Relaxed structures from a DFT study of these cases:
- bis(2,4-dimethylpentadienyl)ruthenium adsorbed on amorphous Si3N4 with 4.3 NH2 and 4.3 NH per nm²
- the reaction N-H* + Ru(dmpd)2 → N-Ru(dmpd)* + Hdmpd (Ru(dmpd)2 = bis(2,4-dimethylpentadienyl)ruthenium) on amorphous Si3N4 with 4.3 NH2 and 4.3 NH per nm²

They can include metastable forms and reference structures, such as a clean host or a free molecule. Learned potentials proposed many of the starting structures, and made any amorphous part.

A slab (C7H38N46RuSi31), relaxed in r2SCAN+rVV10 with the first 39 atoms held:
123
Lattice="10.7284 0 0 0.5929 10.8538 0 0 0 32.5" pbc="T T F"
H 2.188 4.547 6
H 5.754 2.33 6.18
H 10.494 4.26 6.169
H 3.997 7.335 6.398
H 6.981 8.052 6.418
H 3.483 2.948 6.589
H 6.258 10.457 6.727
H 5.228 4.858 6.786
Si 1.007 4.578 6.898
H 1.956 8.568 7.009
H 10.335 1.802 7.178
N 3.734 6.919 7.282
Si 5.192 1.868 7.478
N 3.711 2.662 7.536
N 8.811 6.255 7.483
H 2.967 10.382 7.474
N 5.474 0.144 7.553
H 8.732 0.884 7.606
H 11.187 8.916 7.608
N 0.959 6.191 7.706
Si 7.428 7.49 7.714
N 8.138 0.096 7.828
Si 4.791 5.75 7.882
Si 2.231 7.385 7.867
N 10.335 8.554 8.019
N 1.193 3.546 8.276
Si 10.277 6.88 8.401
N 3.258 10.443 8.433
Si 10.619 2.415 8.501
N 6.178 6.616 8.522
Si 6.696 0.455 8.708
N 6.376 2.136 8.84
Si 2.89 3.427 8.774
Si 9.291 9.658 8.783
Si 8.696 4.95 8.914
N 7.897 8.588 8.904
N 9.094 3.269 8.985
N 3.942 4.813 9.137
N 2.371 7.853 9.543
Si 2.259 0.796 9.613
N 0.539 1.138 9.561
Si 3.485 9.26 9.63
Si 7.496 3.029 9.839
N 9.801 5.962 9.789
N 7.274 4.74 9.891
N 3.075 2.262 9.998
N 4.979 8.629 10.006
Si 6.639 8.915 10.039
Si 6.427 6.2 10.217
N 7.099 10.531 10.338
N 9.644 10.527 10.312
Si 3.917 5.099 10.822
N 3.418 10.56 10.807
Si 10.522 0.271 10.897
Si 1.962 7.068 11.103
N 7.04 7.59 11.095
N 5.014 6.281 11.246
N 2.29 5.346 11.269
N 7.788 2.46 11.461
Si 10.029 5.748 11.454
Si 8.421 10.345 11.504
Si 3.649 2.45 11.623
N 4.629 3.793 11.598
Si 4.71 7.939 11.621
N 0.959 9.685 11.615
N 10.523 4.118 11.838
N 11.107 7.055 11.764
N 3.037 7.993 12.143
N 4.736 1.27 12.239
N 10.479 1.357 12.27
Si 9.431 2.776 12.279
Si 4.377 10.706 12.252
Si 1.464 4.263 12.398
Si 10.628 8.578 12.42
N 8.951 8.869 12.362
Si 6.446 1.771 12.542
H 5.08 4.03 12.475
N 8.713 6.026 12.515
N 2.22 2.694 12.585
Si 7.909 7.519 12.558
N 5.274 9.282 12.58
Si 2.143 9.363 12.834
N 7.377 0.386 12.897
Si 1.267 1.394 13.226
H 8.611 5.346 13.26
N 2.947 10.825 13.319
H 5.705 9.161 13.488
H 7.774 10.621 13.677
N 6.192 2.848 13.847
N 9.002 3.189 13.916
N 0.86 8.805 13.878
N 1.605 4.973 13.963
H 1.238 5.906 14.08
N 7.072 7.557 14.078
H 6.903 3.472 14.193
H 6.598 6.665 14.271
H 8.56 2.425 14.417
H 5.343 2.814 14.386
H 9.847 3.417 14.431
H 0.984 8.099 14.591
H 1.355 4.38 14.744
N 0.78 1.806 14.839
H 10.719 1.26 15.165
H 5.021 10.501 15.266
H 9.565 9.394 15.361
H 6.056 0.4 15.514
H 1.533 1.681 15.506
H 8.479 10.814 15.641
Ru 6.97 8.58 15.711
C 5.99 10.427 15.762
C 8.667 9.763 15.852
H 3.857 9.361 16.936
H 9.958 7.779 17.122
C 5.933 9.881 17.088
C 8.38 9.227 17.155
C 4.598 9.572 17.71
C 7.101 9.423 17.751
C 9.37 8.338 17.853
H 4.235 10.438 18.272
H 4.644 8.722 18.392
H 10.072 8.943 18.437
H 8.887 7.63 18.529
H 6.928 8.872 18.672

A slab (C7H38N46RuSi31), relaxed in r2SCAN+rVV10 with the first 39 atoms held:
123
Lattice="10.7284 0 0 0.5929 10.8538 0 0 0 32.5" pbc="T T F"
H 2.188 4.547 6
H 5.754 2.33 6.18
H 10.494 4.261 6.169
H 3.997 7.335 6.398
H 6.981 8.052 6.418
H 3.483 2.948 6.589
H 6.258 10.457 6.727
H 5.228 4.859 6.786
Si 1.007 4.577 6.898
H 1.956 8.568 7.009
H 10.335 1.802 7.179
N 3.734 6.919 7.282
Si 5.192 1.868 7.478
N 3.711 2.662 7.536
N 8.811 6.255 7.483
H 2.967 10.382 7.474
N 5.474 0.144 7.553
H 8.732 0.884 7.606
H 11.187 8.916 7.608
N 0.959 6.191 7.706
Si 7.428 7.49 7.714
N 8.138 0.096 7.828
Si 4.791 5.75 7.882
Si 2.231 7.385 7.867
N 10.335 8.554 8.019
N 1.193 3.546 8.275
Si 10.277 6.88 8.401
N 3.258 10.443 8.433
Si 10.619 2.415 8.501
N 6.178 6.616 8.522
Si 6.697 0.455 8.707
N 6.376 2.136 8.839
Si 2.889 3.427 8.774
Si 9.291 9.658 8.783
Si 8.696 4.95 8.914
N 7.897 8.588 8.904
N 9.094 3.269 8.985
N 3.942 4.813 9.137
N 2.371 7.853 9.543
Si 2.247 0.791 9.618
N 0.52 1.129 9.575
Si 3.483 9.262 9.632
Si 7.499 3.029 9.838
N 9.814 5.95 9.783
N 7.27 4.736 9.88
N 3.076 2.253 9.985
N 4.977 8.633 10.02
Si 6.64 8.911 10.037
Si 6.431 6.198 10.209
N 9.635 10.474 10.349
N 7.096 10.525 10.351
Si 3.921 5.115 10.82
N 3.405 10.557 10.814
Si 10.512 0.256 10.926
Si 1.946 7.082 11.106
N 7.089 7.575 11.051
N 2.295 5.365 11.267
N 5.023 6.296 11.252
Si 10.038 5.729 11.446
N 7.794 2.463 11.459
Si 8.401 10.317 11.541
Si 3.663 2.453 11.601
N 4.642 3.8 11.578
Si 4.682 7.949 11.629
N 0.937 9.675 11.66
N 10.545 4.106 11.837
N 11.086 7.061 11.766
N 4.74 1.27 12.227
N 3.021 7.998 12.153
N 10.485 1.355 12.296
Si 9.438 2.779 12.289
Si 4.369 10.711 12.262
Si 1.482 4.272 12.395
Si 6.447 1.785 12.536
H 5.079 4.037 12.462
N 8.698 5.968 12.473
Si 7.879 7.444 12.536
Si 10.613 8.561 12.482
N 8.913 8.85 12.509
N 2.241 2.707 12.552
N 5.268 9.28 12.593
N 7.376 0.402 12.908
Si 2.134 9.368 12.865
Si 1.29 1.43 13.226
H 8.625 5.315 13.247
N 2.938 10.838 13.327
H 5.648 9.132 13.521
H 7.804 10.694 13.733
N 6.191 2.847 13.851
N 9 3.215 13.916
N 1.642 5.013 13.942
N 0.87 8.791 13.914
H 1.402 5.993 13.999
N 6.989 7.48 13.996
H 6.858 3.54 14.149
H 6.212 6.857 14.193
H 5.316 2.853 14.348
H 8.497 2.492 14.419
H 9.854 3.388 14.44
H 1.274 4.5 14.732
H 0.962 8.132 14.672
N 0.899 2.015 14.807
H 9.131 0.49 15.148
H 0.25 1.459 15.343
Ru 8.066 8.422 15.273
H 1.733 2.147 15.367
H 6.796 0.237 15.819
H 10.996 10.525 16.048
C 9.404 0.1 16.134
H 8.902 5.372 16.42
C 7.602 10.164 16.355
H 10.454 6.222 16.494
C 9 9.922 16.572
H 9.423 0.937 16.84
H 6.802 6.523 16.778
C 7.291 7.481 16.943
H 10.57 8.531 16.894
C 9.49 8.648 16.936
C 9.472 6.128 16.964
C 8.729 7.436 16.986
H 6.858 9.952 17.114
H 6.734 8.13 17.612
H 9.618 5.76 17.985

A slab (C7H38N46RuSi31), relaxed in r2SCAN+rVV10 with the first 39 atoms held:
123
Lattice="10.7284 0 0 0.5929 10.8538 0 0 0 32.5" pbc="T T F"
H 2.188 4.547 6
H 5.754 2.33 6.18
H 10.494 4.26 6.169
H 3.997 7.335 6.398
H 6.981 8.052 6.418
H 3.483 2.948 6.589
H 6.258 10.457 6.727
H 5.228 4.858 6.786
Si 1.007 4.578 6.898
H 1.956 8.568 7.009
H 10.335 1.802 7.178
N 3.734 6.919 7.282
Si 5.192 1.868 7.478
N 3.711 2.662 7.536
N 8.811 6.255 7.483
H 2.967 10.382 7.474
N 5.474 0.144 7.553
H 8.732 0.884 7.606
H 11.187 8.916 7.608
N 0.959 6.191 7.706
Si 7.428 7.49 7.714
N 8.138 0.096 7.828
Si 4.791 5.75 7.882
Si 2.231 7.385 7.867
N 10.335 8.554 8.019
N 1.193 3.546 8.275
Si 10.277 6.88 8.401
N 3.258 10.443 8.433
Si 10.619 2.415 8.501
N 6.178 6.616 8.522
Si 6.696 0.455 8.708
N 6.376 2.136 8.839
Si 2.89 3.427 8.774
Si 9.291 9.658 8.783
Si 8.696 4.95 8.914
N 7.897 8.588 8.904
N 9.094 3.269 8.985
N 3.942 4.813 9.137
N 2.371 7.853 9.543
Si 2.249 0.792 9.616
N 0.523 1.129 9.57
Si 3.486 9.261 9.63
Si 7.498 3.03 9.836
N 9.811 5.951 9.784
N 7.27 4.738 9.881
N 3.076 2.254 9.987
N 4.98 8.63 10.017
Si 6.643 8.911 10.042
Si 6.433 6.201 10.212
N 9.634 10.481 10.344
N 7.097 10.527 10.352
Si 3.921 5.112 10.819
N 3.408 10.556 10.81
Si 10.511 0.259 10.918
Si 1.948 7.077 11.103
N 7.085 7.578 11.066
N 2.294 5.36 11.265
N 5.023 6.292 11.251
Si 10.035 5.73 11.447
N 7.792 2.468 11.457
Si 8.404 10.324 11.542
Si 3.661 2.452 11.604
N 4.641 3.799 11.582
Si 4.686 7.944 11.627
N 0.939 9.676 11.649
N 10.543 4.107 11.836
N 11.089 7.06 11.762
N 4.738 1.271 12.23
N 3.022 7.994 12.15
N 10.485 1.355 12.287
Si 9.436 2.777 12.285
Si 4.369 10.711 12.257
Si 1.48 4.269 12.394
Si 6.447 1.785 12.538
H 5.077 4.046 12.461
N 8.702 5.973 12.483
Si 10.616 8.564 12.466
N 8.921 8.857 12.492
N 2.238 2.703 12.556
Si 7.89 7.455 12.551
N 5.263 9.28 12.587
N 7.38 0.408 12.907
Si 2.135 9.366 12.852
Si 1.285 1.422 13.221
H 8.637 5.32 13.257
N 2.935 10.834 13.318
H 5.655 9.127 13.509
H 7.834 10.721 13.764
N 6.193 2.831 13.87
N 8.996 3.204 13.911
N 1.645 5.002 13.943
N 0.871 8.785 13.905
H 1.392 5.978 14.013
N 7.027 7.489 14.03
H 6.852 3.54 14.151
H 5.289 2.897 14.308
H 6.408 6.722 14.277
H 8.492 2.474 14.402
H 9.843 3.381 14.445
H 0.992 8.097 14.634
H 1.299 4.478 14.735
N 0.887 1.97 14.814
H 4.815 0.568 15.331
H 0.223 1.4 15.317
Ru 7.701 8.803 15.26
H 1.718 2.057 15.388
H 4.438 9.953 15.502
H 10.716 10.337 15.628
H 9.135 0.941 15.875
C 5.147 10.607 16.01
C 9.465 0.005 16.33
H 6.967 0.757 16.268
H 5.392 7.944 16.44
C 6.358 9.854 16.48
H 10.066 8.233 16.577
C 7.595 10.568 16.578
C 6.312 8.441 16.745
C 8.882 9.994 16.674
C 9.065 8.58 16.831
H 4.03 0.186 16.871
H 10.043 0.243 17.229
H 6.736 8.027 17.654
H 8.628 8.03 17.657

A slab (C14H50N46RuSi31), relaxed in r2SCAN+rVV10 with the first 39 atoms held:
142
Lattice="10.7284 0 0 0.5929 10.8538 0 0 0 32.5" pbc="T T F"
H 2.188 4.547 6
H 5.754 2.33 6.18
H 10.494 4.261 6.169
H 3.997 7.335 6.398
H 6.981 8.052 6.418
H 3.483 2.948 6.589
H 6.258 10.457 6.727
H 5.228 4.859 6.786
Si 1.007 4.577 6.898
H 1.956 8.568 7.009
H 10.335 1.802 7.179
N 3.734 6.919 7.282
Si 5.192 1.868 7.478
N 3.711 2.662 7.536
N 8.811 6.255 7.483
H 2.967 10.382 7.474
N 5.474 0.144 7.553
H 8.732 0.884 7.606
H 11.187 8.916 7.608
N 0.959 6.191 7.706
Si 7.428 7.49 7.714
N 8.138 0.096 7.828
Si 4.791 5.75 7.882
Si 2.231 7.385 7.867
N 10.335 8.554 8.019
N 1.193 3.546 8.275
Si 10.277 6.88 8.401
N 3.258 10.443 8.433
Si 10.619 2.415 8.501
N 6.178 6.616 8.522
Si 6.697 0.455 8.707
N 6.376 2.136 8.839
Si 2.889 3.427 8.774
Si 9.291 9.658 8.783
Si 8.696 4.95 8.914
N 7.897 8.588 8.904
N 9.094 3.269 8.985
N 3.942 4.813 9.137
N 2.371 7.853 9.543
Si 2.266 0.796 9.617
N 0.546 1.141 9.559
Si 3.484 9.261 9.63
Si 7.497 3.027 9.841
N 9.79 5.975 9.784
N 7.278 4.742 9.901
N 3.081 2.263 10
N 4.978 8.622 9.992
Si 6.634 8.922 10.034
Si 6.42 6.2 10.217
N 7.105 10.532 10.342
N 9.653 10.536 10.305
Si 3.923 5.084 10.826
N 3.43 10.559 10.81
Si 10.536 0.273 10.898
Si 1.971 7.058 11.1
N 7.011 7.6 11.111
N 5.01 6.276 11.248
N 2.299 5.332 11.282
Si 10.025 5.749 11.439
N 7.791 2.447 11.459
Si 8.436 10.342 11.497
Si 3.654 2.446 11.629
N 4.643 3.784 11.602
Si 4.714 7.941 11.614
N 0.97 9.678 11.599
N 10.5 4.11 11.771
N 0.387 7.042 11.757
N 3.039 7.984 12.14
N 4.738 1.264 12.252
N 10.499 1.358 12.272
Si 9.442 2.759 12.266
N 8.978 8.86 12.33
Si 4.373 10.703 12.274
Si 1.416 4.236 12.359
Si 10.646 8.571 12.403
Si 6.455 1.759 12.549
H 5.104 4.007 12.48
N 8.735 6.045 12.527
Si 7.924 7.531 12.539
N 2.216 2.707 12.582
N 5.238 9.271 12.606
Si 2.145 9.358 12.828
N 7.388 0.37 12.894
H 8.508 5.313 13.189
Si 1.294 1.394 13.271
N 2.936 10.816 13.32
H 5.897 9.168 13.371
H 7.882 10.657 13.723
N 6.223 2.851 13.838
N 9.07 3.23 13.899
N 0.859 8.799 13.866
N 1.256 4.843 13.981
H 0.946 5.807 14.035
N 7.078 7.756 14.028
H 7.008 3.35 14.231
H 9.827 3.781 14.295
H 6.318 7.143 14.296
H 8.829 2.478 14.533
H 5.455 2.722 14.478
H 2.096 4.74 14.537
H 5.352 5.287 14.628
H 0.974 8.103 14.589
H 7.675 7.845 14.84
N 0.994 1.687 14.935
H 3.778 6.085 15.039
H 0.417 2.469 15.201
H 7.139 5.313 15.182
C 4.634 5.522 15.405
H 0.746 0.862 15.466
H 3.352 8.302 15.58
H 5.596 8.687 15.917
C 7.319 5.344 16.246
H 2.581 3.39 16.272
C 4.371 4.566 16.433
H 8.317 5.698 16.494
C 3.108 8.26 16.643
H 2.302 5.071 16.729
H 2.305 7.536 16.799
C 2.972 4.222 16.87
C 5.618 8.297 16.929
H 2.732 9.251 16.917
C 5.448 3.931 17.128
C 6.812 4.325 17.112
Ru 5.584 6.143 17.283
C 4.336 7.95 17.456
H 6.372 8.76 17.548
H 8.208 2.85 17.75
H 5.166 3.236 17.916
H 2.937 3.926 17.92
C 7.713 3.734 18.163
H 8.494 4.439 18.447
C 4.174 7.187 18.643
H 3.158 6.877 18.877
H 6.952 7.83 19.004
H 7.171 3.426 19.059
C 6.591 6.818 19.109
C 5.219 6.547 19.381
H 7.299 6.155 19.599
H 3.875 5.038 20.167
C 4.826 5.517 20.405
H 5.594 4.748 20.489
H 4.731 5.988 21.388
